Relaxed surfaces of PtAu15 (P-6m2)

Miller indices refer to the conventional cell with roughly a = 5.8 Å, c = 9.8 Å. A slab's termination, or an adsorbate's site, needn't be the most stable one. Unless it was free, the lattice is the bulk crystal's, which may come from another functional.

A (10-10) slab (45 Au and 3 Pt atoms), relaxed in r2SCAN with the first 16 atoms held:
48
Lattice="5.757 0 0 0 9.7087 0 0 0 27.5151" pbc="T T F"
Au 1.432 2.401 12.096
Au 4.325 2.401 12.096
Au 1.432 7.307 12.096
Au 4.325 7.307 12.096
Pt 0 0 12.922
Au 2.879 0 12.928
Au 0 4.854 12.922
Au 2.879 4.854 12.914
Au 0 2.401 14.576
Au 2.879 2.443 14.584
Au 0 7.307 14.576
Au 2.879 7.266 14.584
Au 1.444 0 15.412
Au 4.313 0 15.412
Au 1.432 4.854 15.419
Au 4.325 4.854 15.419
Au 1.451 2.391 7.24
Au 4.306 2.391 7.24
Au 1.451 7.318 7.24
Au 4.306 7.318 7.24
Au 0 4.854 7.572
Au 2.879 4.854 7.578
Au 0 0 7.693
Pt 2.879 0 7.921
Au 2.879 2.424 9.663
Au 0 2.472 9.657
Au 0 7.236 9.657
Au 2.879 7.285 9.663
Au 1.45 4.854 10.349
Au 4.307 4.854 10.349
Au 1.415 0 10.383
Au 4.342 0 10.383
Au 1.446 2.409 17.179
Au 4.311 2.409 17.179
Au 1.446 7.3 17.179
Au 4.311 7.3 17.179
Au 0 0 17.822
Pt 2.879 0 17.805
Au 0 4.854 17.839
Au 2.879 4.854 17.846
Au 2.879 2.425 19.825
Au 2.879 7.284 19.825
Au 0 2.436 19.903
Au 0 7.273 19.903
Au 1.445 0 20.219
Au 4.312 0 20.219
Au 1.442 4.854 20.288
Au 4.316 4.854 20.288

A (10-11) slab (45 Au and 3 Pt atoms), relaxed in r2SCAN with the first 16 atoms held:
48
Lattice="5.757 0 0 2.8785 10.914 0 0 0 25.6889" pbc="T T F"
Au 1.434 5.221 11.55
Au 4.323 5.221 11.55
Au 5.757 10.681 11.545
Au 2.879 10.677 11.552
Au 1.432 2.323 11.938
Au 4.325 2.323 11.938
Au 2.879 7.74 11.902
Au 5.757 7.773 11.929
Au 2.879 4.079 13.775
Pt 5.757 4.081 13.77
Au 4.311 9.537 13.774
Au 7.203 9.537 13.774
Au 2.879 1.149 14.132
Au 5.757 1.19 14.144
Au 4.325 6.595 14.131
Au 7.189 6.595 14.131
Au 2.88 2.119 7.169
Au 5.758 2.144 7.164
Au 4.309 7.57 7.205
Au 7.214 7.571 7.205
Au 2.881 10.103 7.414
Au 5.76 10.067 7.406
Au 1.45 4.638 7.47
Au 4.31 4.637 7.47
Au 1.445 0.868 9.305
Au 4.317 0.869 9.305
Pt 2.882 6.323 9.323
Au 5.761 6.333 9.325
Au 5.757 3.427 9.728
Au 2.878 3.46 9.732
Au 4.309 8.884 9.726
Au 7.203 8.885 9.726
Au 1.424 2.962 15.933
Au 4.332 2.962 15.933
Au 2.878 8.388 15.954
Au 5.757 8.395 15.974
Au 1.434 0.044 16.386
Au 4.321 0.046 16.386
Au 2.876 5.535 16.415
Au 5.754 5.505 16.394
Pt 2.875 1.814 18.045
Au 5.756 1.73 18.265
Au 4.329 7.229 18.278
Au 7.181 7.23 18.28
Au 1.442 4.218 18.519
Au 4.311 4.217 18.519
Au 2.879 9.691 18.534
Au 5.758 9.796 18.535

A (20-23) slab (90 Au and 6 Pt atoms), relaxed in r2SCAN with the first 40 atoms held:
96
Lattice="5.757 0 0 2.8785 24.5103 0 0 0 25.921" pbc="T T F"
Au 1.447 7.056 10.889
Au 4.31 7.056 10.889
Au 2.879 19.319 10.879
Au 5.757 19.347 10.911
Au 1.432 10.013 11.069
Au 4.325 10.013 11.069
Au 2.879 22.271 11.066
Au 5.757 22.276 11.06
Au 1.432 0.209 11.908
Au 4.325 0.209 11.908
Au 2.879 12.433 11.879
Au 5.757 12.472 11.898
Au 1.434 3.129 12.051
Au 4.323 3.129 12.051
Au 2.879 15.379 12.058
Pt 5.757 15.383 12.054
Au 2.879 5.542 12.854
Au 5.757 5.57 12.886
Au 4.325 17.79 12.864
Au 7.189 17.79 12.864
Au 2.879 8.495 13.041
Au 5.757 8.5 13.035
Au 4.311 20.747 13.044
Au 7.203 20.747 13.044
Au 1.447 10.942 13.883
Au 4.31 10.942 13.883
Au 2.879 23.205 13.873
Au 5.757 23.167 13.854
Au 2.879 1.603 14.033
Pt 5.757 1.606 14.029
Au 4.313 13.863 14.026
Au 7.201 13.863 14.026
Au 1.432 4.013 14.839
Au 4.325 4.013 14.839
Au 5.757 16.276 14.829
Au 2.879 16.304 14.861
Au 1.446 6.971 15.019
Au 4.311 6.971 15.019
Au 2.879 19.233 15.01
Au 5.757 19.228 15.016
Au 2.879 0.933 7.335
Au 5.757 0.962 7.323
Au 4.313 13.26 7.36
Au 7.201 13.26 7.36
Au 2.879 15.693 7.818
Au 5.757 15.653 7.818
Au 1.451 3.34 7.952
Au 4.306 3.34 7.952
Au 5.757 18.453 8.133
Au 1.451 6.188 8.172
Au 4.306 6.188 8.172
Pt 2.879 18.419 8.289
Au 5.757 8.577 8.85
Au 4.308 20.81 8.833
Au 7.206 20.81 8.833
Au 2.879 8.604 8.866
Au 5.757 11.393 8.948
Au 2.879 11.408 8.971
Au 4.319 23.621 8.954
Au 7.195 23.621 8.954
Au 2.879 1.716 9.991
Au 5.757 1.672 9.98
Au 4.326 13.985 10.003
Au 7.188 13.985 10.003
Pt 2.879 4.625 10.081
Au 5.757 4.626 10.084
Au 4.341 16.861 10.077
Au 7.173 16.861 10.077
Au 2.879 9.435 15.837
Au 5.757 9.397 15.837
Au 4.311 21.663 15.84
Au 7.203 21.663 15.84
Au 1.426 0.122 15.915
Au 4.331 0.122 15.915
Pt 2.879 12.369 15.912
Au 5.757 12.355 15.937
Au 5.757 2.636 16.942
Au 4.314 14.907 16.921
Au 7.2 14.907 16.921
Au 2.879 2.684 17.001
Au 5.757 5.448 17.054
Au 2.879 5.472 17.052
Au 4.331 17.734 17.058
Au 7.183 17.734 17.058
Au 1.436 7.853 17.78
Au 4.322 7.853 17.78
Au 2.879 20.079 17.784
Au 5.757 20.186 17.795
Pt 5.757 23.059 17.792
Au 1.438 10.712 17.972
Au 4.319 10.712 17.972
Au 2.879 22.928 18.012
Au 2.879 13.09 18.546
Au 1.439 0.812 18.59
Au 4.318 0.812 18.59
Au 5.757 13.114 18.586

A (20-21) slab (75 Au and 5 Pt atoms), relaxed in r2SCAN with the first 24 atoms held:
80
Lattice="5.757 0 0 2.8785 20.0473 0 0 0 26.4873" pbc="T T F"
Au 1.432 4.804 11.939
Au 4.325 4.804 11.939
Au 2.879 14.83 11.927
Au 5.757 14.788 11.925
Au 2.879 2.224 12.122
Au 5.757 2.222 12.13
Au 4.311 12.245 12.134
Au 7.203 12.245 12.134
Au 1.432 9.455 13.133
Au 4.325 9.455 13.133
Au 2.879 19.482 13.121
Au 5.757 19.521 13.14
Au 2.879 6.922 13.343
Pt 5.757 6.924 13.337
Au 4.323 16.948 13.334
Au 7.191 16.948 13.334
Au 2.879 4.144 14.339
Au 5.757 4.187 14.341
Au 4.325 14.207 14.354
Au 7.189 14.207 14.354
Au 1.432 1.601 14.548
Au 4.325 1.601 14.548
Au 2.879 11.628 14.536
Au 5.757 11.626 14.544
Au 1.45 6.12 7.281
Au 4.307 6.12 7.281
Au 2.879 3.588 7.37
Au 5.757 3.6 7.36
Au 2.879 0.73 8.226
Au 5.757 0.764 8.221
Au 5.757 8.327 8.268
Au 4.306 10.742 8.436
Au 7.208 10.742 8.436
Pt 2.879 8.259 8.508
Au 4.304 18.296 8.588
Au 7.21 18.296 8.588
Au 2.879 12.995 9.501
Au 5.757 13.003 9.478
Au 4.311 15.491 9.486
Au 7.203 15.491 9.486
Au 5.757 5.435 9.614
Au 2.879 5.471 9.624
Au 1.442 2.812 9.703
Au 4.315 2.812 9.703
Au 1.43 0.079 10.745
Au 4.327 0.079 10.745
Au 2.879 10.122 10.78
Au 5.757 10.159 10.782
Au 1.416 7.603 10.892
Au 4.341 7.603 10.892
Pt 2.879 17.534 10.935
Au 5.757 17.545 10.93
Au 2.879 8.916 15.576
Au 5.757 8.884 15.565
Au 4.326 18.797 15.633
Au 7.188 18.797 15.633
Au 1.424 6.307 15.692
Au 4.333 6.307 15.692
Au 2.879 16.319 15.675
Pt 5.757 16.326 15.66
Au 1.434 3.561 16.761
Au 4.323 3.561 16.761
Au 2.879 0.925 16.865
Au 5.757 0.906 16.856
Au 5.757 13.491 16.885
Au 4.327 10.969 17.022
Au 7.187 10.969 17.022
Au 2.879 13.439 16.958
Au 1.444 8.1 17.93
Au 4.313 8.1 17.93
Pt 2.879 5.652 18.006
Au 4.321 15.71 17.988
Au 7.193 15.71 17.988
Au 5.757 5.626 18.244
Au 5.757 18.16 18.222
Au 2.879 18.153 18.311
Au 5.757 2.841 19.12
Au 2.879 2.917 19.099
Au 1.447 0.377 19.247
Au 4.31 0.377 19.247

A (30-31) slab (105 Au and 7 Pt atoms), relaxed in r2SCAN with the first 40 atoms held:
112
Lattice="5.757 0 0 2.8785 29.5498 0 0 0 25.2956" pbc="T T F"
Au 2.879 3.944 10.808
Au 5.757 3.945 10.8
Au 4.313 18.719 10.806
Au 7.201 18.719 10.806
Au 1.447 11.235 11.218
Au 4.31 11.235 11.218
Au 2.879 26.02 11.215
Au 5.757 26.063 11.214
Pt 2.879 8.728 11.628
Au 5.757 8.727 11.633
Au 4.325 23.502 11.632
Au 7.189 23.502 11.632
Au 2.879 1.247 12.024
Au 5.757 1.287 12.04
Au 4.31 16.071 12.046
Au 7.204 16.071 12.046
Au 2.879 13.513 12.447
Au 5.757 13.514 12.439
Au 4.313 28.288 12.444
Au 7.201 28.288 12.444
Au 5.757 6.04 12.853
Au 2.879 6.083 12.852
Au 4.31 20.804 12.856
Au 7.204 20.804 12.856
Au 1.446 3.522 13.27
Au 4.311 3.522 13.27
Pt 2.879 18.298 13.266
Au 5.757 18.297 13.271
Au 2.879 10.816 13.662
Au 5.757 10.856 13.678
Au 4.31 25.64 13.684
Au 7.204 25.64 13.684
Au 1.434 8.308 14.082
Au 4.323 8.308 14.082
Au 2.879 23.083 14.085
Au 5.757 23.084 14.077
Au 1.432 0.824 14.494
Au 4.325 0.824 14.494
Au 5.757 15.609 14.491
Au 2.879 15.652 14.49
Au 5.757 2.146 7.268
Au 2.879 2.178 7.266
Au 4.328 16.984 7.293
Au 7.186 16.984 7.293
Au 2.879 14.483 7.587
Au 5.757 14.469 7.59
Au 4.334 29.22 7.64
Au 7.181 29.22 7.64
Au 1.436 4.469 8.142
Au 4.321 4.469 8.142
Au 2.879 6.933 8.067
Au 5.757 6.95 8.078
Au 2.879 19.252 8.15
Au 4.328 21.681 8.087
Au 7.186 21.681 8.087
Pt 5.757 19.21 8.364
Au 2.879 11.728 8.686
Au 5.757 11.702 8.682
Au 4.325 26.503 8.728
Au 7.189 26.503 8.728
Au 2.879 24.02 8.934
Au 5.757 24.016 8.96
Au 1.445 9.232 9.054
Au 4.312 9.232 9.054
Au 1.445 1.722 9.668
Au 4.312 1.722 9.668
Au 2.879 16.488 9.668
Au 5.757 16.505 9.67
Au 1.435 13.886 9.991
Au 4.322 13.886 9.991
Au 2.879 28.671 10.011
Pt 5.757 28.663 10.019
Au 1.445 6.491 10.462
Au 4.312 6.491 10.462
Au 2.879 21.276 10.465
Au 5.757 21.251 10.465
Au 1.446 13.108 14.845
Au 4.312 13.108 14.845
Pt 2.879 27.886 14.81
Au 5.757 27.883 14.825
Au 1.445 5.658 15.309
Au 4.312 5.658 15.309
Au 2.879 20.426 15.315
Au 5.757 20.464 15.325
Au 2.879 3.027 15.641
Au 5.757 3.052 15.646
Au 4.299 17.827 15.594
Au 7.215 17.827 15.594
Au 2.879 25.113 16.257
Au 5.757 25.069 16.336
Pt 5.757 7.827 16.421
Au 1.431 10.261 16.379
Au 4.326 10.261 16.379
Au 2.879 7.818 16.635
Au 4.307 22.612 16.607
Au 7.207 22.612 16.607
Au 5.757 0.338 17.106
Au 2.879 0.34 17.204
Au 2.879 12.587 17.206
Au 5.757 12.586 17.206
Au 4.314 27.41 17.164
Au 7.2 27.41 17.164
Au 4.326 15.054 17.267
Au 7.189 15.054 17.267
Au 2.879 5.105 17.721
Au 5.757 5.189 17.696
Au 4.322 19.818 17.712
Au 7.192 19.818 17.712
Pt 5.757 17.375 17.837
Au 1.43 2.653 18.048
Au 4.327 2.653 18.048
Au 2.879 17.354 18.029

A (30-31) slab (105 Au and 7 Pt atoms), relaxed in r2SCAN with the first 48 atoms held:
112
Lattice="5.757 0 0 2.8785 29.5498 0 0 0 26.9106" pbc="T T F"
Au 1.432 0.824 11.196
Au 4.325 0.824 11.196
Au 5.757 15.609 11.194
Au 2.879 15.652 11.193
Au 1.446 13.092 11.61
Au 4.311 13.092 11.61
Pt 2.879 27.867 11.606
Au 5.757 27.866 11.612
Au 1.432 5.66 12.024
Au 4.325 5.66 12.024
Au 2.879 20.386 12.003
Au 5.757 20.426 12.018
Au 2.879 3.104 12.417
Au 5.757 3.102 12.425
Au 4.323 17.878 12.422
Au 7.191 17.878 12.422
Au 1.432 10.393 12.835
Au 4.325 10.393 12.835
Au 2.879 25.222 12.831
Au 5.757 25.179 12.832
Au 2.879 7.886 13.25
Pt 5.757 7.887 13.244
Au 4.311 22.661 13.248
Au 7.203 22.661 13.248
Au 5.757 0.405 13.641
Au 2.879 0.445 13.656
Au 4.325 15.229 13.662
Au 7.189 15.229 13.662
Au 2.879 12.673 14.055
Au 5.757 12.672 14.063
Au 4.323 27.447 14.06
Au 7.191 27.447 14.06
Au 2.879 5.199 14.47
Au 5.757 5.241 14.469
Au 4.325 19.963 14.473
Au 7.189 19.963 14.473
Au 1.432 2.681 14.886
Au 4.325 2.681 14.886
Au 2.879 17.456 14.888
Pt 5.757 17.457 14.882
Au 2.879 10.015 15.295
Au 5.757 9.975 15.279
Au 4.325 24.799 15.3
Au 7.189 24.799 15.3
Au 1.444 7.467 15.698
Au 4.313 7.467 15.698
Au 2.879 22.243 15.693
Au 5.757 22.241 15.701
Au 1.449 6.596 7.285
Au 4.308 6.596 7.285
Au 2.879 4.073 7.576
Au 5.757 4.082 7.564
Au 5.757 8.879 8.091
Au 1.452 11.305 8.052
Au 4.305 11.305 8.052
Pt 2.879 8.832 8.33
Au 2.879 1.284 8.646
Au 5.757 1.317 8.638
Au 4.311 16.142 8.834
Au 7.203 16.142 8.834
Au 2.879 13.647 8.876
Au 5.757 13.643 8.872
Au 4.306 28.375 9.192
Au 7.208 28.375 9.192
Au 4.308 20.834 9.641
Au 7.206 20.834 9.641
Au 2.879 6.127 9.666
Au 5.757 6.088 9.659
Au 5.757 18.387 9.776
Au 1.443 3.473 9.961
Au 4.314 3.473 9.961
Pt 2.879 18.338 9.978
Au 2.879 10.87 10.437
Au 5.757 10.905 10.434
Au 4.31 25.674 10.36
Au 7.204 25.674 10.36
Au 2.879 23.161 10.604
Au 5.757 23.169 10.571
Au 1.415 8.362 10.751
Au 4.342 8.362 10.751
Au 5.757 14.7 16.228
Au 4.326 29.485 16.195
Au 7.188 29.485 16.195
Au 2.879 14.651 16.313
Au 2.879 27.016 16.445
Pt 5.757 27.023 16.429
Au 1.429 12.185 16.574
Au 4.328 12.185 16.574
Au 1.435 4.825 16.936
Au 4.322 4.825 16.936
Au 5.757 19.478 17.06
Au 5.757 2.187 17.245
Au 4.321 16.976 17.221
Au 7.193 16.976 17.221
Au 2.879 19.48 17.154
Au 2.879 2.208 17.253
Au 1.443 9.456 17.739
Au 4.314 9.456 17.739
Au 5.757 24.293 17.897
Au 2.879 24.259 17.972
Pt 2.879 7.006 18.059
Au 4.322 21.774 18.07
Au 7.192 21.774 18.07
Au 5.757 7.006 18.27
Au 4.322 26.596 18.8
Au 7.192 26.596 18.8
Au 5.757 29.059 18.814
Au 2.879 29.06 18.902
Au 5.757 4.295 19.346
Au 2.879 4.373 19.322
Au 1.448 1.848 19.669
Au 4.309 1.848 19.669

A (30-32) slab (105 Au and 7 Pt atoms), relaxed in r2SCAN with the first 48 atoms held:
112
Lattice="5.757 0 0 0 30.7857 0 0 0 26.0239" pbc="T T F"
Au 1.434 6.764 11.046
Au 4.323 6.764 11.046
Au 2.879 9.307 11.032
Au 0 24.749 11.049
Au 2.879 24.706 11.043
Au 0 9.344 11.054
Au 1.432 22.155 11.052
Au 4.325 22.155 11.052
Au 0 1.363 11.835
Au 2.879 1.366 11.827
Au 1.432 3.952 11.847
Au 4.325 3.952 11.847
Au 0 16.754 11.84
Pt 2.879 16.756 11.835
Au 1.447 19.295 11.83
Au 4.31 19.295 11.83
Au 1.446 11.354 12.625
Au 4.311 11.354 12.625
Au 0 13.906 12.616
Au 2.879 13.948 12.621
Au 1.444 26.749 12.618
Au 4.313 26.749 12.618
Au 0 29.292 12.604
Au 2.879 29.329 12.626
Pt 0 5.956 13.407
Au 2.879 5.954 13.412
Au 1.432 8.495 13.403
Au 4.325 8.495 13.403
Au 2.879 21.348 13.407
Au 0 21.351 13.399
Au 1.447 23.937 13.419
Au 4.31 23.937 13.419
Au 1.432 0.554 14.197
Au 4.325 0.554 14.197
Au 0 3.148 14.193
Au 2.879 3.106 14.188
Au 1.434 15.949 14.19
Au 4.323 15.949 14.19
Au 0 18.529 14.198
Au 2.879 18.492 14.177
Au 0 10.548 14.979
Au 2.879 10.551 14.972
Au 1.432 13.137 14.992
Au 4.325 13.137 14.992
Au 0 25.939 14.985
Pt 2.879 25.941 14.979
Au 1.447 28.481 14.975
Au 4.31 28.481 14.975
Au 0 3.082 7.178
Au 2.879 3.067 7.181
Au 1.448 5.606 7.296
Au 4.309 5.606 7.296
Au 2.879 0.15 7.829
Au 0 0.188 7.828
Au 1.426 28.435 7.987
Au 4.331 28.435 7.987
Au 0 7.722 8.492
Au 1.431 25.573 8.643
Au 4.326 25.573 8.643
Pt 2.879 7.631 8.698
Au 0 23.031 8.727
Au 2.879 23.054 8.715
Au 1.449 10.148 8.781
Au 4.308 10.148 8.781
Au 0 20.174 9.389
Au 2.879 20.216 9.396
Au 1.443 2.121 9.455
Au 4.314 2.121 9.455
Au 1.45 17.659 9.535
Au 4.307 17.659 9.535
Au 0 4.739 9.567
Au 2.879 4.756 9.57
Au 0 12.311 10.036
Au 2.879 12.3 10.055
Au 1.447 14.801 10.254
Au 4.31 14.801 10.254
Pt 0 27.505 10.265
Au 2.879 27.515 10.262
Au 1.431 30.106 10.287
Au 4.326 30.106 10.287
Au 1.424 5.17 15.706
Au 4.333 5.17 15.706
Au 0 7.758 15.793
Au 2.879 7.793 15.81
Au 1.45 20.457 15.816
Au 4.307 20.457 15.816
Au 2.879 22.992 15.878
Au 0 22.925 15.957
Pt 0 15.114 16.453
Au 1.435 17.583 16.522
Au 4.322 17.583 16.522
Au 0 30.485 16.455
Au 2.879 30.502 16.462
Au 1.434 2.349 16.56
Au 4.323 2.349 16.56
Au 2.879 15.072 16.651
Au 1.442 25.088 17.207
Au 4.315 25.088 17.207
Au 2.879 12.225 17.31
Au 0 12.321 17.305
Au 1.426 9.744 17.42
Au 4.331 9.744 17.42
Au 2.879 27.574 17.474
Au 0 27.564 17.576
Pt 2.879 4.337 17.962
Au 1.444 6.787 18.079
Au 4.313 6.787 18.079
Au 0 4.292 18.191
Au 2.879 1.507 18.834
Au 1.449 29.726 18.771
Au 4.308 29.726 18.771
Au 0 1.426 18.851

A (11-22) slab (75 Au and 5 Pt atoms), relaxed in r2SCAN with the first 32 atoms held:
80
Lattice="9.9715 0 0 0 11.2873 0 0 0 25.3946" pbc="T T F"
Au 2.489 1.977 10.837
Au 7.475 1.97 10.85
Au 8.31 4.781 10.835
Au 2.496 7.619 10.839
Au 7.481 7.614 10.848
Au 8.318 10.416 10.83
Au 3.332 4.817 10.857
Au 3.324 10.452 10.852
Au 0 1.239 12.081
Au 4.994 1.239 12.081
Au 0.827 4.079 12.101
Au 5.812 4.087 12.088
Pt 4.986 6.883 12.081
Au 9.966 6.883 12.081
Au 0.827 9.686 12.062
Au 5.812 9.678 12.075
Au 2.489 0.501 13.326
Au 7.475 0.509 13.313
Au 3.324 3.313 13.311
Au 8.318 3.349 13.333
Au 2.496 6.146 13.324
Au 7.481 6.151 13.315
Au 3.332 8.948 13.306
Au 8.31 8.984 13.328
Au 5.812 8.218 14.538
Au 0.827 2.619 14.564
Au 5.812 2.611 14.577
Pt 0 5.415 14.557
Au 4.98 5.415 14.557
Au 0.827 8.21 14.551
Au 0.008 11.058 14.557
Au 4.986 11.058 14.557
Au 0.304 1.284 7.328
Au 5.293 1.288 7.311
Au 0.328 4.13 7.325
Au 5.313 4.145 7.335
Au 5.284 6.98 7.315
Au 0.296 6.959 7.382
Au 0.288 9.764 7.386
Pt 5.286 9.771 7.474
Au 2.84 5.523 7.624
Au 2.861 11.155 7.633
Au 7.773 11.154 7.578
Au 2.797 2.693 7.693
Au 7.78 2.687 7.697
Au 7.826 5.515 7.673
Au 2.799 8.357 7.74
Au 7.735 8.357 7.86
Au 4.945 2.747 9.697
Au 9.946 2.744 9.7
Au 0.853 5.57 9.704
Au 5.833 5.593 9.701
Au 4.949 8.366 9.737
Pt 9.943 8.367 9.735
Au 0.864 11.194 9.699
Au 5.848 11.225 9.705
Au 3.364 1.789 15.742
Au 8.357 1.763 15.748
Au 2.434 4.643 15.733
Au 8.334 7.464 15.731
Au 2.482 10.265 15.703
Au 7.467 10.266 15.709
Au 7.444 4.657 15.753
Au 3.364 7.508 15.761
Pt 4.944 4.028 16.987
Au 9.957 4.069 17.102
Au 0.73 6.839 17.099
Au 5.698 6.801 17.17
Au 5.011 10.018 17.366
Au 0.033 10.06 17.427
Au 5.039 1.49 18
Au 7.398 3.056 18.034
Au 2.523 0.25 18.137
Au 7.505 0.252 18.145
Au 0.056 1.51 18.055
Au 2.502 3.057 18.077
Au 3.189 5.934 18.095
Au 8.163 5.998 18.134
Au 2.5 8.745 18.093
Au 7.505 8.752 18.066

A (30-32) slab (105 Au and 7 Pt atoms), relaxed in r2SCAN with the first 48 atoms held:
112
Lattice="5.757 0 0 0 30.7857 0 0 0 24.453" pbc="T T F"
Au 0 12.166 10.255
Au 2.879 12.163 10.262
Au 1.447 14.752 10.275
Au 4.31 14.752 10.275
Pt 0 27.556 10.262
Au 2.879 27.554 10.268
Au 1.432 30.096 10.258
Au 4.325 30.096 10.258
Au 1.434 6.764 11.046
Au 4.323 6.764 11.046
Au 2.879 9.307 11.032
Au 0 24.749 11.049
Au 2.879 24.706 11.043
Au 0 9.344 11.054
Au 1.432 22.155 11.052
Au 4.325 22.155 11.052
Au 0 1.363 11.835
Au 2.879 1.366 11.827
Au 1.432 3.952 11.847
Au 4.325 3.952 11.847
Au 0 16.754 11.84
Pt 2.879 16.756 11.835
Au 1.447 19.295 11.83
Au 4.31 19.295 11.83
Au 1.446 11.354 12.625
Au 4.311 11.354 12.625
Au 0 13.906 12.616
Au 2.879 13.948 12.621
Au 1.444 26.749 12.618
Au 4.313 26.749 12.618
Au 0 29.292 12.604
Au 2.879 29.329 12.626
Pt 0 5.956 13.407
Au 2.879 5.954 13.412
Au 1.432 8.495 13.403
Au 4.325 8.495 13.403
Au 2.879 21.348 13.407
Au 0 21.351 13.399
Au 1.447 23.937 13.419
Au 4.31 23.937 13.419
Au 1.432 0.554 14.197
Au 4.325 0.554 14.197
Au 0 3.148 14.193
Au 2.879 3.106 14.188
Au 1.434 15.949 14.19
Au 4.323 15.949 14.19
Au 0 18.529 14.198
Au 2.879 18.492 14.177
Au 0 3.101 7.185
Au 2.879 3.085 7.189
Au 2.879 18.431 7.202
Au 1.448 5.629 7.306
Au 4.309 5.629 7.306
Au 1.437 20.927 7.262
Au 4.32 20.927 7.262
Pt 0 18.462 7.364
Au 0 0.205 7.792
Au 2.879 0.171 7.792
Au 0 15.644 7.759
Au 2.879 15.578 7.768
Au 1.433 13.099 7.956
Au 4.324 13.099 7.956
Au 1.428 28.45 7.959
Au 4.329 28.45 7.959
Au 0 7.738 8.524
Au 0 23.11 8.472
Au 2.879 23.128 8.452
Au 1.458 10.178 8.641
Au 4.299 10.178 8.641
Pt 2.879 7.651 8.721
Au 1.431 25.605 8.68
Au 4.326 25.605 8.68
Au 1.443 2.11 9.454
Au 4.314 2.11 9.454
Au 1.463 17.507 9.501
Au 4.294 17.507 9.501
Au 0 4.736 9.567
Au 2.879 4.755 9.573
Au 0 20.17 9.575
Au 2.879 20.186 9.571
Au 0 10.521 14.897
Au 2.879 10.499 14.887
Au 0 25.938 14.872
Pt 2.879 25.932 14.857
Au 1.445 13.151 14.99
Au 4.312 13.151 14.99
Au 1.444 28.546 14.988
Au 4.313 28.546 14.988
Au 1.44 5.101 15.768
Au 4.317 5.101 15.768
Au 1.45 20.448 15.811
Au 4.307 20.448 15.811
Au 0 7.593 15.876
Au 2.879 22.967 15.883
Au 2.879 7.595 15.975
Au 0 22.913 15.957
Au 1.44 2.23 16.519
Au 4.317 2.23 16.519
Pt 0 15.108 16.462
Au 1.435 17.577 16.525
Au 4.322 17.577 16.525
Au 2.879 15.075 16.661
Au 0 30.491 16.65
Au 2.879 30.49 16.66
Au 1.441 25.104 17.12
Au 4.316 25.104 17.12
Au 1.428 9.74 17.205
Au 4.329 9.74 17.205
Au 2.879 27.6 17.236
Au 2.879 12.22 17.28
Au 0 12.304 17.267
Au 0 27.637 17.269

A (20-21) slab (75 Au and 5 Pt atoms), relaxed in r2SCAN with the first 32 atoms held:
80
Lattice="5.757 0 0 2.8785 20.0473 0 0 0 25.2963" pbc="T T F"
Au 2.879 0.675 10.721
Au 5.757 0.713 10.74
Au 4.31 10.695 10.733
Au 7.204 10.695 10.733
Pt 2.879 8.164 10.937
Au 5.757 8.162 10.943
Au 4.313 18.188 10.934
Au 7.201 18.188 10.934
Au 2.879 5.427 11.941
Au 5.757 5.384 11.939
Au 4.31 15.447 11.954
Au 7.204 15.447 11.954
Au 1.446 2.841 12.148
Au 4.311 2.841 12.148
Au 2.879 12.866 12.144
Au 5.757 12.868 12.136
Au 1.432 0.051 13.148
Au 4.325 0.051 13.148
Au 2.879 10.078 13.136
Au 5.757 10.117 13.154
Au 1.434 7.544 13.349
Au 4.323 7.544 13.349
Pt 2.879 17.567 13.352
Au 5.757 17.566 13.357
Au 1.432 4.804 14.368
Au 4.325 4.804 14.368
Au 2.879 14.83 14.356
Au 5.757 14.788 14.354
Au 2.879 2.224 14.551
Au 5.757 2.222 14.559
Au 4.311 12.245 14.563
Au 7.203 12.245 14.563
Au 2.879 6.655 7.239
Au 5.757 6.668 7.256
Au 4.328 16.754 7.291
Au 7.187 16.754 7.291
Au 1.44 4.155 7.396
Au 4.317 4.155 7.396
Au 2.879 14.23 7.375
Au 5.757 14.216 7.38
Au 1.458 1.334 8.242
Au 4.299 1.334 8.242
Au 2.879 11.397 8.243
Au 5.757 11.376 8.238
Au 2.879 18.95 8.338
Au 1.445 8.892 8.377
Au 4.312 8.892 8.377
Pt 5.757 18.885 8.53
Au 1.447 6.084 9.617
Au 4.31 6.084 9.617
Au 2.879 16.057 9.616
Au 5.757 16.075 9.621
Au 2.879 3.419 9.735
Au 5.757 3.418 9.725
Au 4.321 13.438 9.724
Au 7.193 13.438 9.724
Pt 5.757 6.893 15.647
Au 1.434 9.503 15.563
Au 4.323 9.503 15.563
Au 4.298 16.913 15.638
Au 7.216 16.913 15.638
Au 2.879 19.515 15.566
Au 5.757 19.553 15.578
Au 2.879 6.901 15.663
Au 5.757 4.033 16.914
Au 1.429 1.53 17.045
Au 4.328 1.53 17.045
Au 2.879 3.983 17.008
Au 2.879 11.584 17.027
Au 5.757 11.572 17.036
Au 4.323 14.049 17.059
Au 7.191 14.049 17.059
Pt 5.757 16.309 17.843
Au 5.757 8.743 17.885
Au 2.879 8.778 17.914
Au 4.322 18.748 17.92
Au 7.192 18.748 17.92
Au 1.437 6.255 17.971
Au 4.32 6.255 17.971
Au 2.879 16.276 18.039
